Relaxed structures: β-In0.25Ga1.75O3/β-Al1.25In0.5Ga0.25O3 on β-Al0.25In0.25Ga1.5O3(−201)

Each layer is strained to the substrate's lattice, and an alloy is one ordered cell. In a superlattice, the layers' middles were held while the interfaces relaxed.

A superlattice of the two layers (Al15Ga24In9O72), relaxed in r2SCAN:
120
Lattice="14.9272 0 0 0 3.07 0 5.8733 0 28.2713" pbc="T T T"
In 5.114 0 0.013
Ga 2.233 1.535 0.029
Al 12.612 1.535 0.013
O 13.311 0 0.942
O 10.907 1.535 0.95
O 3.215 0 1.12
O 5.941 1.535 1.136
O 8.355 0 1.306
O 0.724 1.535 1.256
Al 14.91 0 1.775
Al 7.541 1.535 1.794
Ga 10.982 1.535 2.798
Al 3.414 0 2.921
O 10.16 0 3.377
O 2.667 1.535 3.403
O 12.651 1.535 3.495
O 15.256 0 3.564
O 7.352 1.535 3.588
O 4.981 0 3.769
Al 1.289 1.535 4.63
In 8.458 0 4.679
In 13.368 0 4.69
Al 5.655 1.535 4.677
O 1.961 0 5.571
O 14.555 1.535 5.673
O 6.596 0 5.778
O 9.272 1.535 5.813
O 4.268 1.535 5.925
O 11.641 0 6.047
Al 3.527 0 6.437
Al 10.846 1.535 6.524
Ga 14.485 1.535 7.516
Al 6.867 0 7.578
O 13.602 0 8
O 6.135 1.535 8.08
O 3.807 0 8.235
O 16.138 1.535 8.202
O 10.776 1.535 8.304
O 8.438 0 8.434
In 11.926 0 9.331
Al 4.745 1.535 9.285
In 16.855 0 9.383
Al 9.109 1.535 9.362
O 5.415 0 10.227
O 3.091 1.535 10.346
O 10.061 0 10.435
O 12.729 1.535 10.48
O 7.732 1.535 10.596
O 15.107 0 10.713
Al 6.976 0 11.079
Al 14.309 1.535 11.175
Al 10.366 0 12.216
Ga 3.046 1.535 12.188
O 17.085 0 12.684
O 9.651 1.535 12.732
O 7.234 0 12.877
O 4.702 1.535 12.854
O 14.248 1.535 12.953
O 11.92 0 13.081
Ga 8.181 1.535 13.949
In 15.389 0 13.994
Al 12.58 1.535 14.005
In 5.39 0 14.065
O 8.797 0 14.992
O 13.504 0 15.062
O 6.499 1.535 15.078
O 16.098 1.535 15.201
O 3.687 0 15.349
O 11.244 1.535 15.282
Ga 10.416 0 15.856
Ga 17.76 1.535 15.899
Ga 13.793 0 16.918
Ga 6.596 1.535 16.924
O 5.702 0 17.406
O 12.974 1.535 17.526
O 10.551 0 17.727
O 17.844 1.535 17.735
O 15.438 0 17.765
O 8.196 1.535 17.764
In 4.052 0 18.762
Ga 8.841 0 18.774
Ga 11.51 1.535 18.765
Ga 16.093 1.535 18.78
O 12.153 0 19.807
O 17.06 0 19.833
O 9.786 1.535 19.766
O 7.339 0 20.028
O 4.783 1.535 19.957
O 14.646 1.535 20.042
Ga 13.811 0 20.616
Ga 6.478 1.535 20.586
Ga 10.026 1.535 21.615
Ga 17.268 0 21.692
O 9.184 0 22.182
O 16.435 1.535 22.272
O 6.418 1.535 22.443
O 14.007 0 22.482
O 18.907 0 22.532
O 11.637 1.535 22.488
In 7.517 0 23.53
Ga 12.285 0 23.501
Ga 14.988 1.535 23.534
Ga 19.573 1.535 23.515
O 13.258 1.535 24.515
O 5.6 0 24.597
O 15.632 0 24.574
O 8.26 1.535 24.711
O 10.805 0 24.781
O 18.108 1.535 24.786
Ga 17.297 0 25.397
Ga 9.95 1.535 25.356
Ga 13.482 1.535 26.37
Ga 5.779 0 26.473
O 12.64 0 26.92
O 19.851 1.535 27.026
O 9.878 1.535 27.214
O 7.429 0 27.31
O 17.514 0 27.261
O 15.09 1.535 27.262
Ga 15.761 0 28.25
